Relaxed surfaces of Nb2N3 (Pnma)

Miller indices refer to the conventional cell with roughly a = 8.3 Å, b = 3.0 Å, c = 8.2 Å. A slab's termination, or an adsorbate's site, needn't be the most stable one. Unless it was free, the lattice is the bulk crystal's, which may come from another functional.

A (111) slab (48 N and 32 Nb atoms), relaxed in r2SCAN:
80
Lattice="8.6585 0 0 1.0316 8.6953 0 0 0 25.1782" pbc="T T F"
N 6.377 7.859 6.99
N 5.307 1.784 7.534
N 6.688 4.876 7.582
Nb 5.492 6.358 7.553
N 2.088 0.557 7.78
N 8.073 0.035 7.931
N 3.455 5.881 8.06
Nb 3.588 1.598 8.49
Nb 6.193 3.224 8.503
Nb 2.362 7.583 8.521
Nb 7.317 8.682 8.523
Nb 0.234 1.68 8.892
Nb 1.983 4.431 8.94
N 0.925 6.155 9.019
N 4.198 3.455 9.218
N 8.632 3.713 9.211
N 5.899 6.724 9.45
N 6.836 1.698 9.743
N 1.928 2.318 9.753
Nb 7.673 5.664 9.775
N 4.322 0.672 10.061
Nb 4.385 5.354 10.103
N 0.591 0.079 10.209
N 3.367 7.251 10.31
N 6.165 4.248 10.448
N 7.928 7.708 10.452
N 2.424 4.83 10.812
Nb 2.395 0.537 11.074
Nb 5.149 2.472 11.138
Nb 1.404 6.829 11.138
Nb 0.966 3.304 11.409
Nb 6.035 7.642 11.412
Nb 7.713 0.907 11.48
N 8.643 5.282 11.643
N 3.218 2.393 11.978
N 4.898 5.886 12.093
N 7.718 2.908 12.188
N 5.76 0.807 12.385
N 0.884 1.365 12.392
Nb 6.717 4.845 12.446
Nb 3.379 4.402 12.732
N 9.212 7.883 12.787
N 4.336 8.44 12.793
N 2.377 6.339 12.99
N 5.197 3.361 13.085
N 6.878 6.854 13.2
N 1.452 3.966 13.535
Nb 2.383 8.34 13.698
Nb 4.061 1.605 13.766
Nb 9.13 5.944 13.769
Nb 8.692 2.418 14.04
Nb 4.947 6.775 14.04
Nb 6.669 0.014 14.104
N 7.671 4.417 14.366
N 2.168 1.539 14.727
N 3.931 4.999 14.73
N 6.728 1.996 14.868
N 8.473 0.473 14.969
Nb 5.71 3.893 15.075
N 5.774 8.575 15.117
Nb 2.423 3.584 15.403
N 8.167 6.929 15.425
N 3.259 7.549 15.435
N 4.197 2.523 15.728
N 1.464 5.534 15.967
N 5.897 5.793 15.961
N 0.513 3.092 16.159
Nb 8.113 4.816 16.238
Nb 1.204 7.567 16.286
Nb 2.778 0.565 16.655
Nb 7.734 1.664 16.657
Nb 3.903 6.023 16.675
Nb 6.508 7.649 16.689
N 6.64 3.366 17.118
N 0.991 0.517 17.248
N 8.008 8.69 17.399
Nb 4.604 2.889 17.625
N 3.408 4.371 17.597
N 4.789 7.463 17.644
N 3.719 1.388 18.189

A (010) slab (48 N and 32 Nb atoms), relaxed in r2SCAN:
80
Lattice="8.1263 0 0 0 8.2305 0 0 0 25.2403" pbc="T T F"
N 3.138 2.373 6.324
N 0.925 6.488 6.324
Nb 2.766 3.964 7.337
Nb 1.297 8.079 7.337
N 6.964 3.783 7.431
N 5.225 7.898 7.431
N 8.039 1.092 7.526
N 4.151 5.208 7.526
Nb 4.246 1.338 7.566
Nb 7.944 5.453 7.566
N 2.935 0.257 8.651
N 1.128 4.372 8.651
N 5.732 1.865 8.891
Nb 8 2.624 8.873
N 3.604 3.039 8.876
Nb 5.483 3.954 8.884
N 6.458 5.98 8.891
Nb 4.19 6.739 8.873
N 0.459 7.154 8.876
Nb 6.707 8.069 8.884
N 1.605 2.297 10.287
N 2.459 6.412 10.287
Nb 1.5 0.2 10.41
N 7.712 1 10.382
N 7.069 3.725 10.373
Nb 2.563 4.316 10.41
N 4.478 5.115 10.382
N 5.12 7.84 10.373
Nb 4.122 1.606 10.46
Nb 8.068 5.721 10.46
N 3.028 0.403 11.855
N 5.643 1.757 11.893
Nb 0.095 2.483 11.853
N 3.626 3.128 11.869
Nb 5.575 3.92 11.878
N 1.035 4.518 11.855
N 6.547 5.872 11.893
Nb 3.968 6.599 11.853
N 0.437 7.244 11.869
Nb 6.615 8.035 11.878
N 1.58 2.358 13.347
N 2.484 6.474 13.347
Nb 1.511 0.195 13.362
N 7.69 0.987 13.371
Nb 4.158 1.632 13.388
N 7.091 3.712 13.385
Nb 2.552 4.311 13.362
N 4.5 5.102 13.371
Nb 8.031 5.747 13.388
N 5.099 7.828 13.385
Nb 0.058 2.509 14.78
Nb 5.563 3.915 14.83
Nb 4.005 6.624 14.78
Nb 6.626 8.03 14.83
N 3.006 0.391 14.867
N 3.649 3.116 14.858
N 1.057 4.506 14.867
N 0.414 7.231 14.858
N 5.668 1.818 14.954
N 6.522 5.934 14.954
N 1.668 2.25 16.349
N 2.395 6.365 16.349
Nb 1.419 0.161 16.356
N 7.667 1.076 16.364
Nb 3.937 1.491 16.368
Nb 2.644 4.277 16.356
N 4.522 5.191 16.364
Nb 0.127 5.606 16.368
N 6.998 3.858 16.589
N 5.191 7.974 16.589
Nb 0.183 2.778 17.675
N 3.976 3.023 17.715
Nb 3.881 6.893 17.675
N 0.087 7.138 17.715
N 2.901 0.332 17.809
N 1.162 4.448 17.809
Nb 6.829 0.151 17.903
Nb 5.36 4.267 17.903
N 7.202 1.742 18.916
N 4.988 5.857 18.916

A (112) slab (60 N and 40 Nb atoms), relaxed in r2SCAN:
100
Lattice="8.7563 0 0 -2.0402 9.8794 0 0 0 26.6507" pbc="T T F"
N 2.429 0.123 7.003
N 1.056 7.244 7.784
Nb 1.711 1.617 7.977
N -0.365 2.406 8.028
Nb 1.631 9.137 8.241
N 6.117 5.958 8.42
N 2.277 3.563 8.524
Nb 7.049 4.149 8.457
N -0.016 5.056 8.513
N 3.758 9.483 8.506
Nb -0.798 7.127 8.69
N 6.292 8.7 8.728
Nb 7.439 0.875 8.96
Nb 1.879 5.736 8.989
Nb 4.622 7.569 8.958
N 3.414 1.252 9.054
N 5.863 2.58 9.151
N 0.8 1.093 9.721
Nb 3.933 3.09 9.725
N 3.875 5.379 9.79
N 2.594 7.689 9.808
N 0.17 8.757 9.832
Nb 0.546 3.246 10.055
N 7.388 4.19 10.494
N -1.147 6.862 10.627
Nb 5.787 5.621 10.672
Nb -1.839 8.944 10.806
Nb 2.741 0.716 10.891
N 1.212 5.183 10.879
N 5.095 7.661 10.876
N 7.254 0.407 11.003
N 2.458 2.847 11.179
Nb 0.881 7.276 11.193
Nb 3.41 9.045 11.2
Nb 6.566 2.457 11.296
N 4.744 1.183 11.372
N 4.93 3.922 11.557
N -0.17 2.688 12.025
Nb 3.073 4.871 11.956
N 1.471 9.157 12.117
N 1.136 0.424 12.241
N 2.789 6.92 12.284
Nb -0.469 4.76 12.402
N 6.41 5.724 12.766
N 6.588 8.441 12.901
Nb 4.818 7.192 12.995
Nb 7.955 0.6 13.143
Nb 1.806 2.361 13.126
N 0.146 6.742 13.197
N 4.085 9.212 13.216
N 6.287 1.971 13.435
Nb 4.457 0.703 13.507
N 1.47 4.441 13.454
Nb -0.19 8.822 13.525
N 3.784 2.742 13.75
Nb 5.554 3.991 13.656
N 3.962 5.459 13.885
Nb 2.085 6.423 14.248
N 2.52 0.88 14.409
N 7.584 4.263 14.367
N 0.145 2.026 14.534
N 1.786 8.495 14.626
Nb 7.299 6.312 14.694
N 5.442 7.261 15.094
N 7.668 0.12 15.279
Nb 3.806 8.726 15.355
Nb 6.962 2.138 15.451
Nb 0.734 3.907 15.457
N -0.842 8.336 15.472
N 5.159 0.897 15.648
Nb 0.915 0.588 15.76
Nb 3.455 2.239 15.845
N 5.277 3.522 15.775
N 0.404 6 15.771
N 2.763 4.321 16.024
Nb 4.585 5.562 15.979
N 2.984 6.993 16.157
Nb 1.069 7.937 16.596
N 1.446 2.426 16.819
N 7.778 3.494 16.843
N 2.856 0.211 16.929
N 6.497 5.804 16.861
Nb 6.439 8.093 16.925
N 4.509 8.603 17.5
N 0.242 0.052 17.597
Nb 4.973 0.429 17.691
Nb 5.75 3.614 17.692
Nb -0.263 5.447 17.662
N 4.081 2.483 17.922
Nb 2.413 4.056 17.96
N 6.614 1.7 18.145
N 1.632 6.127 18.138
N -0.661 7.62 18.127
N 4.255 5.225 18.231
Nb 3.323 7.034 18.194
Nb -0.015 2.046 18.409
N 1.981 8.777 18.623
Nb -0.095 9.566 18.674
N 0.56 3.939 18.867
N 1.227 1.18 19.647

A (211) slab (60 N and 40 Nb atoms), relaxed in r2SCAN:
100
Lattice="8.6585 0 0 2.0632 9.9606 0 0 0 26.8619" pbc="T T F"
N 5.405 9.668 7.49
N 2.321 9.851 7.737
N 6.211 1.175 7.759
N 2.735 6.87 8.04
Nb 3.799 8.537 7.968
N 2.735 2.471 8.052
Nb 4.279 1.049 8.38
Nb 9.091 9.548 8.516
N 7.99 7.491 8.585
N 7.944 4.591 8.736
Nb 9.573 6.319 8.745
Nb 1.233 1.304 8.996
Nb 6.327 5.972 9.13
Nb 7.095 2.765 9.186
N 4.557 5.074 9.382
N 5.225 7.644 9.415
Nb 3.065 3.541 9.678
N 7.782 0.866 9.949
N 5.171 2.544 9.876
N 3.532 9.196 9.874
N 9.948 7.956 10.02
N 7.323 9.713 9.956
N 2.892 1.248 10.14
N 1.032 2.89 10.182
N 1.976 5.315 10.284
Nb 3.392 6.919 10.251
Nb 8.072 7.684 10.844
Nb 5.451 9.281 10.78
Nb 8.673 4.666 10.983
N 6.875 5.822 10.999
N 7.186 3.095 11.232
Nb 5.382 4.209 11.23
Nb 6.057 1.231 11.4
Nb 2.082 9.531 11.409
N 3.446 3.528 11.776
N 4.359 5.993 11.94
Nb 2.044 1.895 11.995
N 2.609 7.527 12.185
N 8.827 9.189 12.239
N 4.177 0.887 12.279
N 8.95 6.373 12.279
N 6.369 8.062 12.266
N 3.923 9.711 12.363
N 8.767 1.273 12.609
Nb 2.391 5.368 12.555
N 1.027 3.74 12.723
Nb 4.472 7.72 13.088
Nb 7.034 6.057 13.158
Nb 7.751 3.064 13.347
N 5.954 4.196 13.33
N 6.205 1.507 13.532
Nb 4.408 2.638 13.515
Nb 7.188 9.606 13.704
Nb 9.75 7.943 13.774
N 2.473 1.963 14.139
Nb 1.109 0.335 14.306
N 3.392 4.43 14.253
N 1.64 5.953 14.499
N 7.982 4.815 14.583
N 5.395 6.475 14.622
N 7.853 7.602 14.596
N 5.272 9.291 14.583
N 2.954 8.137 14.677
Nb 1.457 3.808 14.867
N 9.864 9.671 14.922
N 8.713 2.175 15.086
Nb 6.102 4.472 15.462
Nb 3.482 6.133 15.453
Nb 6.777 1.494 15.632
N 4.973 2.608 15.63
Nb 3.486 1.037 15.879
N 7.347 9.841 15.863
Nb 6.15 7.979 16.018
Nb 8.771 6.383 16.082
N 1.524 0.388 16.578
Nb 2.172 8.744 16.611
N 2.468 2.812 16.68
N 9.267 4.454 16.722
N 4.274 7.708 16.842
N 4.377 4.837 16.912
N 6.899 5.95 16.906
N 6.987 3.159 16.986
N 2.032 6.468 16.988
Nb 9.094 2.162 17.184
N 8.997 8.019 17.447
N 7.602 0.629 17.479
Nb 5.064 2.938 17.676
Nb 7.896 9.691 17.732
Nb 2.268 4.399 17.866
N 4.214 1.112 18.126
Nb 4.649 9.344 18.117
Nb 5.131 6.116 18.346
N 6.232 8.172 18.277
Nb 7.88 4.654 18.482
N 0.766 3.232 18.81
N 2.828 8.794 18.822
Nb 1.765 7.126 18.894
N 5.947 4.528 19.103
N 3.243 5.813 19.125
N 8.817 5.996 19.372

A (302) slab (60 N and 40 Nb atoms), relaxed in r2SCAN:
100
Lattice="2.9887 0 0 0 29.416 0 0 0 27.2353" pbc="T T F"
N 2.241 2.292 7.495
N 2.241 5.125 7.651
N 2.241 8 7.974
N 0.747 16.925 8.118
Nb 0.747 3.653 8.153
Nb 0.747 6.55 8.337
N 0.747 13.084 8.392
N 0.747 29.145 8.372
Nb 2.241 0.922 8.998
Nb 0.747 14.904 9.065
Nb 2.241 17.801 9.085
N 2.241 3.03 9.646
Nb 2.241 9.075 9.607
N 2.241 19.961 9.621
Nb 0.747 27.501 9.612
N 0.747 10.544 9.664
Nb 2.241 12.273 9.695
N 0.747 5.203 9.982
N 2.241 23.004 10.029
N 2.241 26.003 10.035
N 0.747 7.6 10.093
N 2.241 15.874 10.161
Nb 0.747 21.352 10.359
N 2.241 28.542 10.593
N 0.747 1.247 10.741
N 0.747 13.523 10.663
N 0.747 17.936 10.679
Nb 0.747 24.35 10.702
Nb 0.747 3.268 11.145
Nb 2.241 6.349 11.081
Nb 2.241 19.089 11.636
N 2.241 8.921 11.785
Nb 0.747 16.149 11.84
N 2.241 11.757 11.937
N 2.241 21.122 11.916
Nb 2.241 27.134 12.104
Nb 2.241 0.676 12.244
N 2.241 4.439 12.154
N 0.747 25.605 12.406
Nb 0.747 10.29 12.524
N 0.747 23.276 12.485
N 2.241 14.814 12.58
N 0.747 6.59 12.664
Nb 0.747 13.22 12.763
N 0.747 28.568 12.799
N 0.747 2.217 12.93
N 2.241 17.279 12.927
N 0.747 19.384 13.222
Nb 0.747 21.4 13.524
Nb 2.241 24.449 13.478
Nb 2.241 7.669 13.711
Nb 0.747 4.619 13.757
N 2.241 9.684 14.013
N 0.747 11.79 14.308
N 2.241 26.852 14.305
N 2.241 0.5 14.436
Nb 2.241 15.848 14.473
N 2.241 22.478 14.571
N 0.747 14.254 14.655
Nb 2.241 18.779 14.712
N 2.241 3.463 14.83
N 2.241 5.792 14.75
Nb 0.747 28.392 14.992
Nb 0.747 1.934 15.131
N 0.747 24.629 15.082
N 0.747 7.947 15.319
N 0.747 17.312 15.298
Nb 2.241 12.919 15.395
N 0.747 20.147 15.45
Nb 0.747 9.979 15.6
Nb 2.241 25.8 16.091
Nb 0.747 22.719 16.154
Nb 2.241 4.719 16.534
N 2.241 27.822 16.494
N 0.747 0.527 16.643
N 2.241 11.133 16.557
N 2.241 15.546 16.572
Nb 2.241 7.717 16.877
N 0.747 13.195 17.074
N 2.241 21.468 17.143
N 0.747 3.065 17.2
N 0.747 6.064 17.206
N 2.241 23.865 17.253
Nb 0.747 16.796 17.54
Nb 2.241 1.568 17.623
N 0.747 9.107 17.614
N 2.241 18.524 17.571
Nb 0.747 19.993 17.629
N 0.747 26.038 17.589
Nb 0.747 11.267 18.15
Nb 2.241 14.164 18.17
Nb 0.747 28.147 18.238
N 2.241 15.984 18.844
Nb 2.241 22.519 18.898
N 2.241 29.339 18.863
N 2.241 12.143 19.118
Nb 2.241 25.415 19.082
N 0.747 21.069 19.262
N 0.747 23.944 19.585
N 0.747 26.776 19.74

A (301) slab (48 N and 32 Nb atoms), relaxed in r2SCAN with the first 32 atoms held:
80
Lattice="2.9887 0 0 0 25.7308 0 0 0 25.2425" pbc="T T F"
Nb 2.241 11.385 10.669
N 2.241 22.633 10.712
Nb 0.747 24.137 11.004
Nb 2.241 4.295 11.121
Nb 2.241 17.091 11.098
N 2.241 19.65 11.224
N 0.747 5.882 11.42
Nb 0.747 8.441 11.545
Nb 0.747 21.237 11.522
Nb 2.241 1.395 11.639
N 0.747 2.899 11.931
Nb 0.747 14.147 11.975
N 0.747 12.082 12.144
N 2.241 9.884 12.27
N 0.747 25.677 12.391
N 0.747 17.711 12.589
N 2.241 15.52 12.654
N 2.241 7.555 12.852
N 0.747 23.348 12.973
N 2.241 21.15 13.098
N 2.241 4.602 13.311
Nb 2.241 19.085 13.268
Nb 0.747 6.106 13.603
Nb 2.241 11.995 13.721
Nb 2.241 24.791 13.697
N 2.241 1.618 13.823
N 0.747 13.582 14.019
Nb 0.747 3.205 14.121
Nb 0.747 16.14 14.145
Nb 2.241 9.094 14.239
N 0.747 10.598 14.531
Nb 0.747 21.846 14.574
N 0.747 2.563 7.511
N 0.747 8.712 7.639
N 2.241 17.672 7.636
N 2.241 5.756 7.953
Nb 2.241 3.729 8.136
N 2.241 14.79 8.111
N 0.747 23.407 8.274
Nb 0.747 16.327 8.437
Nb 2.241 9.548 8.46
N 2.241 11.826 8.565
N 0.747 20.64 8.67
Nb 2.241 22.297 8.716
Nb 0.747 13.404 8.899
Nb 2.241 19.099 8.898
Nb 0.747 1.064 9.122
Nb 0.747 6.416 9.22
N 0.747 4.412 9.584
N 2.241 2.341 9.758
N 0.747 17.959 9.798
N 2.241 7.86 9.951
N 2.241 25.52 10.031
N 0.747 10.05 10.08
N 0.747 15.687 10.39
N 2.241 13.443 10.486
N 0.747 19.789 14.756
N 2.241 17.544 14.853
N 0.747 7.712 15.212
N 2.241 23.182 15.162
N 0.747 25.371 15.291
N 2.241 15.273 15.444
N 0.747 5.159 15.485
N 2.241 3.089 15.658
Nb 2.241 1.085 16.022
Nb 2.241 6.436 16.12
Nb 0.747 14.133 16.345
Nb 2.241 19.827 16.343
Nb 0.747 10.934 16.526
N 2.241 12.592 16.572
N 0.747 21.406 16.678
Nb 2.241 16.904 16.806
Nb 0.747 23.683 16.782
N 2.241 9.824 16.969
Nb 0.747 3.772 17.107
N 0.747 18.442 17.132
N 0.747 1.745 17.29
N 0.747 15.56 17.607
N 2.241 24.519 17.603
N 2.241 4.938 17.732

A (201) slab (36 N and 24 Nb atoms), relaxed in r2SCAN:
60
Lattice="2.9887 0 0 0 18.2178 0 0 0 26.8487" pbc="T T F"
N 0.747 17.988 7.695
N 0.747 14.158 8.417
Nb 2.241 0.751 8.542
N 2.241 5.915 8.731
N 2.241 8.865 8.661
N 2.241 2.954 8.845
Nb 0.747 16.051 8.879
Nb 0.747 7.49 9.243
Nb 0.747 4.522 9.367
Nb 2.241 13.493 9.793
N 2.241 17.166 9.847
N 0.747 11.727 9.959
N 0.747 1.078 10.114
Nb 2.241 10.243 10.088
N 0.747 14.857 10.61
N 0.747 8.859 10.788
Nb 2.241 2.29 10.955
N 2.241 4.322 10.956
N 0.747 6.49 11.097
Nb 0.747 17.65 11.48
Nb 2.241 7.792 11.962
N 2.241 13.269 12.068
N 2.241 10.427 12.259
N 2.241 0.69 12.416
N 2.241 16.412 12.362
N 0.747 2.803 12.482
Nb 0.747 4.83 12.498
Nb 0.747 14.845 12.731
Nb 0.747 11.889 12.803
N 2.241 6.052 13.346
N 0.747 8.261 13.502
Nb 2.241 2.424 14.046
Nb 2.241 17.685 14.118
Nb 2.241 9.482 14.35
N 2.241 11.509 14.367
N 0.747 13.622 14.433
N 0.747 16.118 14.486
N 0.747 3.885 14.59
N 0.747 1.043 14.781
Nb 0.747 6.521 14.887
Nb 2.241 14.88 15.368
N 2.241 7.822 15.752
N 0.747 9.991 15.893
Nb 0.747 12.023 15.894
N 2.241 5.453 16.061
N 2.241 17.673 16.239
N 2.241 13.235 16.735
Nb 0.747 4.069 16.76
N 2.241 2.585 16.89
N 0.747 15.364 17.001
Nb 0.747 0.819 17.055
Nb 2.241 9.79 17.481
Nb 2.241 6.822 17.606
N 0.747 11.358 18.004
Nb 2.241 16.479 17.97
N 0.747 8.397 18.117
N 0.747 5.447 18.188
Nb 0.747 13.561 18.307
N 2.241 0.155 18.432
N 2.241 14.543 19.154
